Relaxed structures from a DFT study of the reaction O2* → 2 O* on Rh(111) precovered with 2.0 CH2CHCH2 per nm²

They can include metastable forms and reference structures, such as a clean host or a free molecule. Learned potentials proposed many of the starting structures, and made any amorphous part.

A slab (C6H10Rh64), relaxed in rev-vdW-DF2 with the first 32 atoms held:
80
Lattice="10.7803 0 0 -5.3901 9.336 0 0 0 22.5" pbc="T T F"
Rh 0 1.556 6
Rh 2.695 1.556 6
Rh 5.39 1.556 6
Rh 8.085 1.556 6
Rh -1.347 3.89 6
Rh 1.347 3.89 6
Rh 4.043 3.89 6
Rh 6.738 3.89 6
Rh -2.695 6.224 6
Rh 0 6.224 6
Rh 2.695 6.224 6
Rh 5.39 6.224 6
Rh -4.043 8.558 6
Rh -1.348 8.558 6
Rh 1.348 8.558 6
Rh 4.043 8.558 6
Rh 1.347 0.778 8.2
Rh 4.043 0.778 8.2
Rh 6.738 0.778 8.2
Rh 9.433 0.778 8.2
Rh 0 3.112 8.2
Rh 2.695 3.112 8.2
Rh 5.39 3.112 8.2
Rh 8.085 3.112 8.2
Rh -1.347 5.446 8.2
Rh 1.347 5.446 8.2
Rh 4.043 5.446 8.2
Rh 6.738 5.446 8.2
Rh -2.695 7.78 8.2
Rh 0 7.78 8.2
Rh 2.695 7.78 8.2
Rh 5.39 7.78 8.2
Rh 2.685 0.02 10.379
Rh 5.387 0.011 10.354
Rh 8.089 0.011 10.387
Rh 10.768 0.004 10.367
Rh 1.343 2.327 10.379
Rh 4.036 2.343 10.388
Rh 6.745 2.328 10.388
Rh 9.425 2.329 10.372
Rh 0.007 4.659 10.365
Rh 2.704 4.667 10.371
Rh 5.368 4.657 10.394
Rh 8.072 4.668 10.358
Rh -1.357 7.011 10.357
Rh 1.35 7.006 10.354
Rh 4.038 7.017 10.374
Rh 6.726 7.007 10.361
Rh 5.392 1.537 12.514
Rh 0.006 1.577 12.517
Rh -1.36 3.922 12.514
Rh 1.311 3.927 12.521
Rh 6.745 3.915 12.521
Rh -2.701 6.235 12.526
Rh -0.019 6.236 12.525
Rh 2.675 6.247 12.511
Rh 5.391 6.24 12.522
Rh 1.309 8.546 12.51
Rh -4.044 8.559 12.523
Rh -1.357 8.552 12.52
Rh 2.696 1.548 12.629
Rh 4.031 8.547 12.627
Rh 8.072 1.575 12.712
Rh 4.042 3.904 12.703
C 9.056 0.977 14.702
C 2.864 1.885 14.704
C 3.068 3.326 14.703
C 3.853 8.871 14.705
H -0.822 1.593 14.843
C 7.799 1.636 14.826
H 2.173 3.952 14.846
C 4.334 3.963 14.82
H 6.93 1.036 15.12
H 3.715 1.294 15.068
H 1.908 1.554 15.129
H 5.197 3.353 15.106
H 2.991 8.292 15.063
H 4.806 8.527 15.126
H 7.788 2.672 15.176
H 4.374 5 15.165
